Relaxed structures from a DFT study of an adlayer of CH3C on Al-terminated θ-CuAl2(001)

They can include metastable forms and reference structures, such as a clean host or a free molecule. Learned potentials proposed many of the starting structures, and made any amorphous part.

A slab (Al64C18Cu24H27), relaxed in rev-vdW-DF2 with the first 48 atoms held:
133
Lattice="12.0884 0 0 0 12.0884 0 0 0 25" pbc="T T F"
Al 3.979 0.957 6
Al 10.023 0.957 6
Al 0.957 2.065 6
Al 7.001 2.065 6
Al 5.088 3.979 6
Al 11.132 3.979 6
Al 2.065 5.088 6
Al 8.11 5.088 6
Al 3.979 7.001 6
Al 10.023 7.001 6
Al 0.957 8.11 6
Al 7.001 8.11 6
Al 5.088 10.023 6
Al 11.132 10.023 6
Al 2.065 11.132 6
Al 8.11 11.132 6
Cu 0 0 7.218
Cu 6.044 0 7.218
Cu 3.022 3.022 7.218
Cu 9.066 3.022 7.218
Cu 0 6.044 7.218
Cu 6.044 6.044 7.218
Cu 3.022 9.066 7.218
Cu 9.066 9.066 7.218
Al 2.065 0.957 8.435
Al 8.11 0.957 8.435
Al 5.088 2.065 8.435
Al 11.132 2.065 8.435
Al 0.957 3.979 8.435
Al 7.001 3.979 8.435
Al 3.979 5.088 8.435
Al 10.023 5.088 8.435
Al 2.065 7.001 8.435
Al 8.11 7.001 8.435
Al 5.088 8.11 8.435
Al 11.132 8.11 8.435
Al 0.957 10.023 8.435
Al 7.001 10.023 8.435
Al 3.979 11.132 8.435
Al 10.023 11.132 8.435
Cu 0 0 9.653
Cu 6.044 0 9.653
Cu 3.022 3.022 9.653
Cu 9.066 3.022 9.653
Cu 0 6.044 9.653
Cu 6.044 6.044 9.653
Cu 3.022 9.066 9.653
Cu 9.066 9.066 9.653
Al 5.096 3.911 10.738
Al 3.949 0.947 10.822
Al 9.986 0.913 10.791
Al 0.965 2.094 10.801
Al 3.981 7.012 10.754
Al 9.986 7.008 10.841
Al 6.997 8.097 10.827
Al 11.113 10.032 10.826
Al 7.088 2.016 10.852
Al 11.118 4.052 10.854
Al 8.161 5.006 10.884
Al 1.998 5.068 10.9
Al 0.987 8.131 10.863
Al 5.054 10.069 10.912
Al 2.036 11.066 10.916
Al 8.017 11.071 10.927
Cu 0.011 0.029 12.127
Cu 5.986 0.089 12.078
Cu 9.16 2.964 12.076
Cu 6.144 5.729 12.075
Cu 12.047 6.162 12.069
Cu 3.094 9.008 12.126
Cu 3.07 3.142 12.169
Cu 8.945 9.011 12.209
Al 2.216 1.023 13.093
Al 11.348 2.202 13.053
Al 5.254 2.348 13.062
Al 11.162 8.34 13.087
Al 9.97 11.285 13.077
Al 3.959 5.752 13.224
Al 7.903 6.982 13.381
Al 5.2 8.404 13.38
Al 7.837 1.365 13.592
Al 1.3 4.506 13.626
Al 10.505 4.851 13.579
Al 1.638 7.492 13.641
Al 1.432 10.385 13.635
Al 7.26 10.643 13.704
Al 4.338 11.02 13.665
Al 7.727 4.175 13.757
C 5.806 6.595 13.88
C 11.829 3.565 14.407
C 0.428 8.872 14.443
C 2.656 11.746 14.442
C 8.66 11.849 14.437
C 6.616 2.71 14.467
C 8.906 5.622 14.457
C 2.447 5.878 14.483
C 5.678 9.889 14.594
C 5.767 6.005 15.309
H 4.957 5.271 15.47
H 6.689 5.474 15.59
C 6.217 2.565 15.942
C 11.82 3.202 15.9
C 9.175 5.975 15.938
C 0.087 8.959 15.938
C 9.039 11.925 15.923
C 2.669 12.086 15.942
C 2.556 5.962 16.013
H 9.975 6.731 16.044
H 9.875 0.534 16.116
H 5.615 6.799 16.058
C 5.737 9.615 16.103
H 3.35 0.834 16.186
H 5.867 1.543 16.182
H 0.491 2.443 16.159
H 10.846 2.794 16.229
H 5.401 3.248 16.238
H 11.427 9.742 16.158
H 1.669 0.291 16.309
H 11.765 8.014 16.337
H 9.353 10.944 16.323
H 3.185 6.799 16.364
H 6.56 8.932 16.381
H 12.022 4.077 16.543
H 2.978 5.042 16.46
H 9.497 5.099 16.528
H 1.564 6.103 16.479
H 8.297 6.396 16.46
H 4.805 9.165 16.493
H 8.197 0.175 16.552
H 7.061 2.772 16.625
H 0.974 9.194 16.552
H 2.99 11.23 16.56
H 5.898 10.542 16.682

A slab (Al64C18Cu24H27), relaxed in rev-vdW-DF2 with the first 48 atoms held:
133
Lattice="12.0884 0 0 0 12.0884 0 0 0 25" pbc="T T F"
Al 3.979 0.957 6
Al 10.023 0.957 6
Al 0.957 2.065 6
Al 7.001 2.065 6
Al 5.088 3.979 6
Al 11.132 3.979 6
Al 2.065 5.088 6
Al 8.11 5.088 6
Al 3.979 7.001 6
Al 10.023 7.001 6
Al 0.957 8.11 6
Al 7.001 8.11 6
Al 5.088 10.023 6
Al 11.132 10.023 6
Al 2.065 11.132 6
Al 8.11 11.132 6
Cu 0 0 7.218
Cu 6.044 0 7.218
Cu 3.022 3.022 7.218
Cu 9.066 3.022 7.218
Cu 0 6.044 7.218
Cu 6.044 6.044 7.218
Cu 3.022 9.066 7.218
Cu 9.066 9.066 7.218
Al 2.065 0.957 8.435
Al 8.11 0.957 8.435
Al 5.088 2.065 8.435
Al 11.132 2.065 8.435
Al 0.957 3.979 8.435
Al 7.001 3.979 8.435
Al 3.979 5.088 8.435
Al 10.023 5.088 8.435
Al 2.065 7.001 8.435
Al 8.11 7.001 8.435
Al 5.088 8.11 8.435
Al 11.132 8.11 8.435
Al 0.957 10.023 8.435
Al 7.001 10.023 8.435
Al 3.979 11.132 8.435
Al 10.023 11.132 8.435
Cu 0 0 9.653
Cu 6.044 0 9.653
Cu 3.022 3.022 9.653
Cu 9.066 3.022 9.653
Cu 0 6.044 9.653
Cu 6.044 6.044 9.653
Cu 3.022 9.066 9.653
Cu 9.066 9.066 9.653
Al 9.985 0.907 10.766
Al 11.211 3.92 10.765
Al 5.108 3.99 10.798
Al 3.978 7.028 10.808
Al 10.001 6.989 10.812
Al 6.975 8.16 10.833
Al 11.138 10.016 10.776
Al 3.921 0.952 10.851
Al 1.08 1.988 10.911
Al 7.064 2.04 10.873
Al 8.098 5.014 10.906
Al 2.039 5.061 10.888
Al 0.997 8.091 10.867
Al 5.024 10.089 10.899
Al 2.03 11.074 10.911
Al 7.994 11.102 10.913
Cu 5.942 0.1 12.072
Cu 9.149 2.967 12.093
Cu 3.093 3.12 12.147
Cu 6.152 6.054 12.141
Cu 12.08 6.091 12.077
Cu 3.042 9.05 12.109
Cu 9.022 9.123 12.15
Cu 12.081 12.057 12.099
Al 11.218 8.406 13.027
Al 11.25 2.128 13.061
Al 5.181 2.293 13.078
Al 10.181 5.036 13.095
Al 9.924 11.349 13.069
Al 8.207 7.086 13.191
Al 3.779 5.383 13.306
Al 4.998 8.278 13.413
Al 1.858 1.365 13.638
Al 7.777 1.401 13.613
Al 1.166 4.364 13.607
Al 1.666 7.502 13.644
Al 1.397 10.482 13.631
Al 4.263 11.039 13.628
Al 7.497 4.319 13.709
Al 7.19 10.618 13.664
C 5.351 6.397 13.955
C 0.51 2.662 14.412
C 6.547 2.755 14.448
C 8.827 5.642 14.393
C 0.463 8.902 14.418
C 8.568 11.85 14.426
C 2.215 5.789 14.484
C 5.605 9.812 14.522
C 2.629 11.82 14.492
C 5.872 6.243 15.382
H 6.277 5.245 15.629
H 6.663 6.968 15.638
C 9.27 5.832 15.847
C 6.134 2.64 15.926
C 0.155 2.67 15.909
H 10.104 6.55 15.947
C 0.062 8.957 15.9
C 8.931 11.89 15.919
C 2.378 5.842 16.011
C 2.711 11.893 16.038
H 9.717 0.544 16.149
H 5.052 6.414 16.101
C 5.653 9.642 16.053
H 11.389 9.731 16.107
H 5.814 1.614 16.189
H 5.289 3.302 16.191
H 11.455 3.402 16.161
H 11.879 1.687 16.259
H 9.617 4.885 16.297
H 11.733 8.001 16.265
H 9.304 10.916 16.285
H 3.449 0.55 16.39
H 2.888 4.95 16.418
H 2.95 6.722 16.359
H 6.539 9.08 16.396
H 1.746 0.083 16.496
H 1.026 2.921 16.54
H 1.398 5.897 16.519
H 8.459 6.203 16.497
H 4.772 9.108 16.456
H 3.002 10.93 16.491
H 8.063 0.059 16.551
H 6.96 2.894 16.614
H 0.924 9.187 16.551
H 5.686 10.616 16.574

A slab (Al64C20Cu24H30), relaxed in rev-vdW-DF2 with the first 48 atoms held:
138
Lattice="12.0884 0 0 0 12.0884 0 0 0 25" pbc="T T F"
Al 3.979 0.957 6
Al 10.023 0.957 6
Al 0.957 2.065 6
Al 7.001 2.065 6
Al 5.088 3.979 6
Al 11.132 3.979 6
Al 2.065 5.088 6
Al 8.11 5.088 6
Al 3.979 7.001 6
Al 10.023 7.001 6
Al 0.957 8.11 6
Al 7.001 8.11 6
Al 5.088 10.023 6
Al 11.132 10.023 6
Al 2.065 11.132 6
Al 8.11 11.132 6
Cu 0 0 7.218
Cu 6.044 0 7.218
Cu 3.022 3.022 7.218
Cu 9.066 3.022 7.218
Cu 0 6.044 7.218
Cu 6.044 6.044 7.218
Cu 3.022 9.066 7.218
Cu 9.066 9.066 7.218
Al 2.065 0.957 8.435
Al 8.11 0.957 8.435
Al 5.088 2.065 8.435
Al 11.132 2.065 8.435
Al 0.957 3.979 8.435
Al 7.001 3.979 8.435
Al 3.979 5.088 8.435
Al 10.023 5.088 8.435
Al 2.065 7.001 8.435
Al 8.11 7.001 8.435
Al 5.088 8.11 8.435
Al 11.132 8.11 8.435
Al 0.957 10.023 8.435
Al 7.001 10.023 8.435
Al 3.979 11.132 8.435
Al 10.023 11.132 8.435
Cu 0 0 9.653
Cu 6.044 0 9.653
Cu 3.022 3.022 9.653
Cu 9.066 3.022 9.653
Cu 0 6.044 9.653
Cu 6.044 6.044 9.653
Cu 3.022 9.066 9.653
Cu 9.066 9.066 9.653
Al 3.936 6.999 10.692
Al 0.849 8.17 10.709
Al 3.975 0.872 10.8
Al 9.977 0.948 10.79
Al 7.011 2.047 10.837
Al 1.019 2.06 10.838
Al 11.117 4.025 10.802
Al 10.007 6.955 10.82
Al 5.104 9.989 10.767
Al 5.107 3.994 10.875
Al 2.079 4.962 10.893
Al 7.993 5.052 10.939
Al 7.081 8.023 10.914
Al 11.05 10.137 10.881
Al 8.092 11.027 10.947
Al 1.963 11.143 10.894
Cu 3.148 2.92 12.04
Cu 12.018 0.127 12.066
Cu 0.268 6.114 12.075
Cu 9.21 8.954 12.11
Cu 2.64 9.111 12.119
Cu 9.107 3.116 12.159
Cu 5.84 6.136 12.162
Cu 6.022 11.906 12.186
Al 11.303 2.349 13.024
Al 8.296 0.945 13.063
Al 5.241 1.923 13.108
Al 5.519 8.535 13.241
Al 3.282 6.972 13.296
Al 11.329 8.138 13.332
Al 3.897 10.999 13.299
Al 10.005 5.222 13.416
Al 1.831 1.528 13.603
Al 7.216 4.348 13.614
Al 10.466 10.891 13.575
Al 4.369 4.425 13.651
Al 7.914 7.313 13.655
Al 7.741 10.318 13.732
Al 1.144 10.772 13.733
Al 1.294 4.618 13.812
C 11.646 6.191 13.936
C 3.685 8.914 13.861
C 0.552 2.862 14.404
C 5.774 3.268 14.448
C 8.89 11.756 14.436
C 2.567 11.977 14.444
C 2.944 5.473 14.517
C 8.42 5.606 14.526
C 11.783 9.691 14.514
C 6.952 8.761 14.591
C 3.228 8.958 15.343
C 0.04 6.288 15.402
H 2.149 9.16 15.447
H 0.872 6.998 15.531
C 2.884 0.101 15.947
C 8.959 0.051 15.921
C 0.109 2.699 15.875
C 5.903 2.945 15.944
H 0.375 5.333 15.859
H 3.417 8.008 15.864
H 3.756 9.727 15.924
C 3.232 5.521 16.034
C 11.626 9.555 16.041
H 9.674 0.87 16.118
H 11.945 1.651 16.125
H 11.302 3.298 16.129
C 8.571 5.691 16.054
H 11.304 6.625 16.052
C 6.578 8.765 16.075
H 3.965 0.037 16.171
H 6.741 2.257 16.157
H 7.981 0.391 16.306
H 2.566 1.096 16.31
H 4.245 5.897 16.273
H 10.655 9.109 16.328
H 4.994 2.466 16.351
H 9.195 6.54 16.386
H 5.96 7.896 16.367
H 6.016 9.668 16.375
H 3.168 4.515 16.488
H 9.026 4.778 16.482
H 0.313 8.924 16.509
H 0.897 3.002 16.588
H 6.078 3.848 16.553
H 7.596 5.816 16.556
H 2.525 6.155 16.597
H 11.677 10.534 16.55
H 9.264 11.292 16.557
H 2.385 11.455 16.602
H 7.478 8.735 16.714

A slab (Al64C20Cu24H30), relaxed in rev-vdW-DF2 with the first 48 atoms held:
138
Lattice="12.0884 0 0 0 12.0884 0 0 0 25" pbc="T T F"
Al 3.979 0.957 6
Al 10.023 0.957 6
Al 0.957 2.065 6
Al 7.001 2.065 6
Al 5.088 3.979 6
Al 11.132 3.979 6
Al 2.065 5.088 6
Al 8.11 5.088 6
Al 3.979 7.001 6
Al 10.023 7.001 6
Al 0.957 8.11 6
Al 7.001 8.11 6
Al 5.088 10.023 6
Al 11.132 10.023 6
Al 2.065 11.132 6
Al 8.11 11.132 6
Cu 0 0 7.218
Cu 6.044 0 7.218
Cu 3.022 3.022 7.218
Cu 9.066 3.022 7.218
Cu 0 6.044 7.218
Cu 6.044 6.044 7.218
Cu 3.022 9.066 7.218
Cu 9.066 9.066 7.218
Al 2.065 0.957 8.435
Al 8.11 0.957 8.435
Al 5.088 2.065 8.435
Al 11.132 2.065 8.435
Al 0.957 3.979 8.435
Al 7.001 3.979 8.435
Al 3.979 5.088 8.435
Al 10.023 5.088 8.435
Al 2.065 7.001 8.435
Al 8.11 7.001 8.435
Al 5.088 8.11 8.435
Al 11.132 8.11 8.435
Al 0.957 10.023 8.435
Al 7.001 10.023 8.435
Al 3.979 11.132 8.435
Al 10.023 11.132 8.435
Cu 0 0 9.653
Cu 6.044 0 9.653
Cu 3.022 3.022 9.653
Cu 9.066 3.022 9.653
Cu 0 6.044 9.653
Cu 6.044 6.044 9.653
Cu 3.022 9.066 9.653
Cu 9.066 9.066 9.653
Al 3.935 6.997 10.68
Al 0.855 8.164 10.721
Al 3.979 0.877 10.799
Al 9.979 0.946 10.788
Al 7.01 2.049 10.839
Al 1.018 2.059 10.837
Al 11.117 4.019 10.799
Al 10.008 6.955 10.818
Al 5.094 9.995 10.784
Al 5.106 3.997 10.88
Al 2.078 4.96 10.896
Al 7.992 5.054 10.934
Al 7.074 8.031 10.917
Al 11.053 10.133 10.883
Al 8.092 11.026 10.942
Al 1.966 11.148 10.888
Cu 3.151 2.918 12.04
Cu 12.02 0.122 12.068
Cu 0.259 6.1 12.079
Cu 9.21 8.95 12.11
Cu 2.663 9.12 12.107
Cu 9.101 3.114 12.156
Cu 5.83 6.146 12.163
Cu 6.03 11.914 12.184
Al 11.293 2.347 13.024
Al 8.306 0.939 13.062
Al 5.242 1.924 13.116
Al 3.273 6.965 13.27
Al 11.326 8.124 13.341
Al 5.495 8.524 13.268
Al 3.924 10.999 13.324
Al 9.978 5.218 13.403
Al 1.817 1.52 13.586
Al 7.197 4.36 13.6
Al 10.473 10.878 13.586
Al 4.35 4.419 13.665
Al 7.905 7.323 13.656
Al 7.734 10.321 13.716
Al 1.163 10.75 13.719
Al 1.277 4.622 13.836
C 11.624 6.174 13.937
C 3.656 8.919 13.875
C 0.546 2.853 14.402
C 8.893 11.746 14.434
C 2.571 11.98 14.433
C 5.769 3.274 14.452
C 2.931 5.486 14.517
C 8.4 5.612 14.521
C 11.798 9.68 14.509
C 6.942 8.771 14.592
C 3.087 8.861 15.309
C 12.064 6.222 15.419
H 2.369 8.037 15.453
H 0.774 6.955 15.606
H 2.545 9.774 15.599
H 0.334 5.262 15.85
C 8.952 0.033 15.922
C 2.906 0.118 15.928
C 0.132 2.644 15.875
C 5.956 2.966 15.944
C 3.248 5.587 16.026
C 11.695 9.541 16.04
H 9.645 0.87 16.124
H 3.367 1.107 16.108
H 11.956 1.592 16.093
H 6.827 2.313 16.136
C 8.537 5.699 16.05
H 11.211 6.502 16.059
H 3.887 8.716 16.051
C 6.599 8.814 16.083
H 11.34 3.246 16.17
H 4.241 6.031 16.231
H 7.965 0.343 16.31
H 3.619 11.47 16.34
H 5.081 2.456 16.384
H 9.134 6.565 16.389
H 6.063 7.91 16.427
H 10.753 9.057 16.361
H 5.971 9.682 16.354
H 6.113 3.88 16.542
H 3.252 4.591 16.505
H 9.01 4.798 16.483
H 7.554 5.799 16.544
H 0.425 8.947 16.48
H 11.722 10.523 16.546
H 2.009 0.077 16.572
H 0.942 2.908 16.579
H 2.52 6.195 16.591
H 9.282 11.279 16.552
H 7.509 8.887 16.704

A slab (Al64C20Cu24H30), relaxed in rev-vdW-DF2 with the first 48 atoms held:
138
Lattice="12.0884 0 0 0 12.0884 0 0 0 25" pbc="T T F"
Al 3.979 0.957 6
Al 10.023 0.957 6
Al 0.957 2.065 6
Al 7.001 2.065 6
Al 5.088 3.979 6
Al 11.132 3.979 6
Al 2.065 5.088 6
Al 8.11 5.088 6
Al 3.979 7.001 6
Al 10.023 7.001 6
Al 0.957 8.11 6
Al 7.001 8.11 6
Al 5.088 10.023 6
Al 11.132 10.023 6
Al 2.065 11.132 6
Al 8.11 11.132 6
Cu 0 0 7.218
Cu 6.044 0 7.218
Cu 3.022 3.022 7.218
Cu 9.066 3.022 7.218
Cu 0 6.044 7.218
Cu 6.044 6.044 7.218
Cu 3.022 9.066 7.218
Cu 9.066 9.066 7.218
Al 2.065 0.957 8.435
Al 8.11 0.957 8.435
Al 5.088 2.065 8.435
Al 11.132 2.065 8.435
Al 0.957 3.979 8.435
Al 7.001 3.979 8.435
Al 3.979 5.088 8.435
Al 10.023 5.088 8.435
Al 2.065 7.001 8.435
Al 8.11 7.001 8.435
Al 5.088 8.11 8.435
Al 11.132 8.11 8.435
Al 0.957 10.023 8.435
Al 7.001 10.023 8.435
Al 3.979 11.132 8.435
Al 10.023 11.132 8.435
Cu 0 0 9.653
Cu 6.044 0 9.653
Cu 3.022 3.022 9.653
Cu 9.066 3.022 9.653
Cu 0 6.044 9.653
Cu 6.044 6.044 9.653
Cu 3.022 9.066 9.653
Cu 9.066 9.066 9.653
Al 9.994 0.941 10.7
Al 3.949 6.986 10.7
Al 3.963 0.899 10.765
Al 11.123 4.018 10.803
Al 10.008 6.943 10.765
Al 5.079 10.062 10.803
Al 0.984 2.018 10.872
Al 7.013 2.142 10.865
Al 5.024 4.002 10.894
Al 2.087 4.961 10.922
Al 7.984 5.065 10.933
Al 7.028 8.063 10.872
Al 0.969 8.185 10.865
Al 11.068 10.046 10.894
Al 8.131 11.005 10.921
Al 1.939 11.109 10.933
Cu 6.261 0.07 12.078
Cu 11.913 0.06 12.082
Cu 3.068 2.828 12.088
Cu 0.218 6.113 12.079
Cu 5.869 6.104 12.082
Cu 9.112 8.873 12.088
Cu 9.051 3.175 12.172
Cu 3.007 9.219 12.172
Al 8.576 0.91 13.024
Al 11.197 2.348 13.016
Al 2.533 6.954 13.024
Al 5.153 8.392 13.015
Al 5.079 1.948 13.348
Al 11.123 7.991 13.348
Al 9.76 5.257 13.429
Al 3.715 11.302 13.428
Al 4.183 4.569 13.582
Al 10.226 10.613 13.581
Al 1.627 1.441 13.669
Al 7.032 4.5 13.665
Al 7.672 7.485 13.669
Al 0.987 10.543 13.666
C 5.436 0.008 13.929
Al 1.088 4.588 13.891
C 11.48 6.053 13.93
Al 7.131 10.633 13.889
C 0.403 2.814 14.45
C 2.729 5.593 14.434
C 6.448 8.858 14.449
C 8.773 11.638 14.433
C 5.578 3.475 14.507
C 11.621 9.519 14.507
C 8.221 5.791 14.559
C 2.176 11.836 14.558
C 5.87 0.146 15.415
C 11.916 6.187 15.415
H 6.612 0.939 15.576
H 0.567 6.983 15.578
C 12.007 2.666 15.907
H 0.261 5.273 15.88
C 3.08 5.946 15.893
C 5.962 8.712 15.905
H 6.301 11.32 15.882
C 9.123 11.992 15.892
H 10.174 0.223 16.01
H 4.995 0.377 16.043
C 5.612 3.386 16.043
H 4.13 6.271 16.01
H 11.042 6.413 16.046
C 11.652 9.428 16.043
H 11.109 3.273 16.131
C 8.391 5.87 16.087
H 5.064 9.32 16.127
C 2.346 11.911 16.086
H 11.741 1.624 16.157
H 5.694 7.67 16.157
H 8.512 0.725 16.306
H 2.466 6.764 16.311
H 2.913 0.713 16.417
H 6.513 2.877 16.43
H 8.968 6.754 16.415
H 0.463 8.919 16.432
H 4.743 2.842 16.458
H 5.599 4.383 16.515
H 8.905 4.985 16.506
H 10.782 8.882 16.454
H 11.636 10.424 16.516
H 2.871 11.031 16.502
H 0.693 2.967 16.636
H 2.949 5.081 16.568
H 7.42 5.937 16.607
H 6.735 9.013 16.635
H 8.987 11.129 16.568
H 1.375 11.964 16.607

A slab (Al64C20Cu24H30), relaxed in rev-vdW-DF2 with the first 48 atoms held:
138
Lattice="12.0884 0 0 0 12.0884 0 0 0 25" pbc="T T F"
Al 3.979 0.957 6
Al 10.023 0.957 6
Al 0.957 2.065 6
Al 7.001 2.065 6
Al 5.088 3.979 6
Al 11.132 3.979 6
Al 2.065 5.088 6
Al 8.11 5.088 6
Al 3.979 7.001 6
Al 10.023 7.001 6
Al 0.957 8.11 6
Al 7.001 8.11 6
Al 5.088 10.023 6
Al 11.132 10.023 6
Al 2.065 11.132 6
Al 8.11 11.132 6
Cu 0 0 7.218
Cu 6.044 0 7.218
Cu 3.022 3.022 7.218
Cu 9.066 3.022 7.218
Cu 0 6.044 7.218
Cu 6.044 6.044 7.218
Cu 3.022 9.066 7.218
Cu 9.066 9.066 7.218
Al 2.065 0.957 8.435
Al 8.11 0.957 8.435
Al 5.088 2.065 8.435
Al 11.132 2.065 8.435
Al 0.957 3.979 8.435
Al 7.001 3.979 8.435
Al 3.979 5.088 8.435
Al 10.023 5.088 8.435
Al 2.065 7.001 8.435
Al 8.11 7.001 8.435
Al 5.088 8.11 8.435
Al 11.132 8.11 8.435
Al 0.957 10.023 8.435
Al 7.001 10.023 8.435
Al 3.979 11.132 8.435
Al 10.023 11.132 8.435
Cu 0 0 9.653
Cu 6.044 0 9.653
Cu 3.022 3.022 9.653
Cu 9.066 3.022 9.653
Cu 0 6.044 9.653
Cu 6.044 6.044 9.653
Cu 3.022 9.066 9.653
Cu 9.066 9.066 9.653
Al 3.955 0.925 10.729
Al 9.975 0.93 10.774
Al 0.973 2.062 10.841
Al 7.017 2.076 10.811
Al 11.119 4.03 10.833
Al 3.98 7.024 10.784
Al 10.022 6.982 10.794
Al 0.947 8.144 10.807
Al 5.106 10.004 10.838
Al 5.071 3.999 10.87
Al 2.102 5.005 10.878
Al 8.027 5.07 10.91
Al 7.034 8.057 10.894
Al 11.08 10.065 10.888
Al 8.088 11.031 10.91
Al 1.964 11.143 10.88
Cu 12 0.066 12.059
Cu 3.069 2.913 12.064
Cu 9.081 3.131 12.149
Cu 5.93 6.091 12.11
Cu 9.132 8.961 12.098
Cu 2.95 9.249 12.149
Cu 6.083 12.018 12.125
Cu 0.293 6.055 12.162
Al 5.292 2.038 13.036
Al 11.17 2.264 13.045
Al 8.295 0.948 13.059
Al 3.872 11.477 13.065
Al 9.949 5.366 13.318
Al 2.489 6.758 13.341
Al 5.143 8.2 13.336
Al 11.211 8.223 13.333
Al 1.647 1.37 13.551
Al 7.257 4.389 13.609
Al 4.433 4.55 13.611
Al 7.755 7.37 13.622
Al 7.536 10.311 13.647
Al 10.4 10.899 13.587
Al 1.478 4.155 13.703
Al 1.229 10.606 13.734
C 11.538 6.359 13.939
C 3.273 8.436 13.945
C 0.411 2.682 14.435
C 5.799 3.338 14.418
C 8.764 11.684 14.418
C 2.534 11.935 14.434
C 2.864 5.246 14.55
C 8.398 5.714 14.5
C 6.649 8.78 14.503
C 11.736 9.741 14.516
C 12.049 6.237 15.37
C 3.102 8.929 15.376
H 0.803 6.914 15.592
H 2.091 9.305 15.617
H 3.801 9.733 15.645
H 0.295 5.223 15.652
C 2.861 0.148 15.909
C 0.03 2.592 15.919
C 5.895 2.97 15.904
C 8.792 12.032 15.914
C 3.16 5.401 16.048
C 8.578 5.79 16.022
C 6.452 8.819 16.027
C 11.571 9.546 16.035
H 3.056 1.221 16.091
H 6.728 2.276 16.115
H 11.248 6.498 16.082
H 3.286 8.104 16.086
H 9.498 0.759 16.154
H 11.844 1.563 16.217
H 11.254 3.23 16.179
H 4.084 5.977 16.243
H 7.802 0.269 16.282
H 4.979 2.481 16.28
H 9.159 6.671 16.349
H 10.585 9.118 16.3
H 3.754 11.703 16.278
H 9.091 4.901 16.434
H 5.904 7.94 16.413
H 5.894 9.709 16.367
H 6.058 3.857 16.542
H 3.306 4.42 16.535
H 7.606 5.856 16.543
H 0.236 8.873 16.48
H 9.084 11.169 16.536
H 0.857 2.897 16.584
H 2.353 5.905 16.606
H 7.418 8.839 16.563
H 11.647 10.502 16.583
H 2.03 11.956 16.58

A slab (Al64C24Cu24H36), relaxed in rev-vdW-DF2 with the first 48 atoms held:
148
Lattice="12.0884 0 0 0 12.0884 0 0 0 25" pbc="T T F"
Al 3.979 0.957 6
Al 10.023 0.957 6
Al 0.957 2.065 6
Al 7.001 2.065 6
Al 5.088 3.979 6
Al 11.132 3.979 6
Al 2.065 5.088 6
Al 8.11 5.088 6
Al 3.979 7.001 6
Al 10.023 7.001 6
Al 0.957 8.11 6
Al 7.001 8.11 6
Al 5.088 10.023 6
Al 11.132 10.023 6
Al 2.065 11.132 6
Al 8.11 11.132 6
Cu 0 0 7.218
Cu 6.044 0 7.218
Cu 3.022 3.022 7.218
Cu 9.066 3.022 7.218
Cu 0 6.044 7.218
Cu 6.044 6.044 7.218
Cu 3.022 9.066 7.218
Cu 9.066 9.066 7.218
Al 2.065 0.957 8.435
Al 8.11 0.957 8.435
Al 5.088 2.065 8.435
Al 11.132 2.065 8.435
Al 0.957 3.979 8.435
Al 7.001 3.979 8.435
Al 3.979 5.088 8.435
Al 10.023 5.088 8.435
Al 2.065 7.001 8.435
Al 8.11 7.001 8.435
Al 5.088 8.11 8.435
Al 11.132 8.11 8.435
Al 0.957 10.023 8.435
Al 7.001 10.023 8.435
Al 3.979 11.132 8.435
Al 10.023 11.132 8.435
Cu 0 0 9.653
Cu 6.044 0 9.653
Cu 3.022 3.022 9.653
Cu 9.066 3.022 9.653
Cu 0 6.044 9.653
Cu 6.044 6.044 9.653
Cu 3.022 9.066 9.653
Cu 9.066 9.066 9.653
Al 9.953 0.936 10.645
Al 3.909 6.98 10.645
Al 3.973 0.862 10.783
Al 6.977 2.049 10.823
Al 11.137 3.943 10.757
Al 10.017 6.906 10.783
Al 0.933 8.093 10.823
Al 5.093 9.987 10.757
Al 1.064 1.979 10.906
Al 5.078 4.029 10.863
Al 2.08 4.933 10.928
Al 7.951 5.121 10.932
Al 7.108 8.024 10.906
Al 11.122 10.073 10.863
Al 8.124 10.977 10.928
Al 1.907 11.165 10.933
Cu 11.84 0.146 12.133
Cu 3.222 2.851 12.057
Cu 8.833 3.19 12.107
Cu 0.132 5.934 12.072
Cu 5.795 6.19 12.133
Cu 9.267 8.895 12.057
Cu 2.789 9.235 12.107
Cu 6.176 11.978 12.072
Al 9.38 0.981 13.234
Al 11.578 2.495 13.213
Al 3.336 7.026 13.233
Al 5.534 8.54 13.213
Al 5.254 1.882 13.361
Al 11.298 7.926 13.361
Al 4.353 4.463 13.605
Al 10.397 10.507 13.605
Al 1.977 1.47 13.667
Al 7.121 4.604 13.686
Al 9.951 4.962 13.697
Al 8.022 7.515 13.667
Al 1.077 10.648 13.687
Al 3.906 11.007 13.697
C 9.757 2.881 13.896
Al 1.369 4.677 13.863
C 3.713 8.926 13.896
Al 7.413 10.721 13.864
C 11.622 5.995 13.976
C 5.578 12.039 13.976
C 0.906 2.878 14.524
C 5.777 3.417 14.507
C 2.993 5.579 14.48
C 6.951 8.923 14.524
C 11.821 9.461 14.507
C 9.037 11.622 14.481
C 8.396 5.819 14.567
C 2.352 11.863 14.568
H 8.318 1.986 15.326
C 9.123 2.737 15.302
H 2.268 8.037 15.323
C 3.079 8.781 15.301
C 6.063 0.104 15.446
C 0.019 6.147 15.446
H 6.802 0.906 15.57
H 0.756 6.95 15.571
H 8.66 3.663 15.668
H 2.624 9.709 15.672
H 0.474 5.244 15.902
H 6.517 11.289 15.903
H 9.87 2.429 16.046
C 0.462 2.709 15.989
C 5.767 3.332 16.046
C 3.279 5.663 15.993
H 3.825 8.463 16.044
C 6.505 8.754 15.989
C 11.81 9.375 16.046
C 9.323 11.707 15.994
C 2.508 0.014 16.093
H 5.211 0.345 16.104
C 8.552 6.058 16.093
H 11.255 6.386 16.104
H 10.328 0.02 16.223
H 0.098 1.689 16.209
H 4.285 6.061 16.223
H 6.141 7.733 16.209
H 2.927 1.011 16.331
H 11.738 3.395 16.285
H 8.972 7.053 16.331
H 5.691 9.439 16.284
H 4.859 2.839 16.439
H 10.903 8.88 16.439
H 8.609 0.259 16.54
H 6.623 2.775 16.46
H 5.798 4.329 16.517
H 3.223 4.668 16.469
H 2.567 6.305 16.539
H 0.579 8.82 16.462
H 11.839 10.372 16.518
H 9.27 10.713 16.47
H 9.215 5.329 16.595
H 7.587 6.004 16.627
H 3.174 11.376 16.595
H 1.545 12.047 16.628
H 1.294 2.897 16.693
H 7.336 8.941 16.693
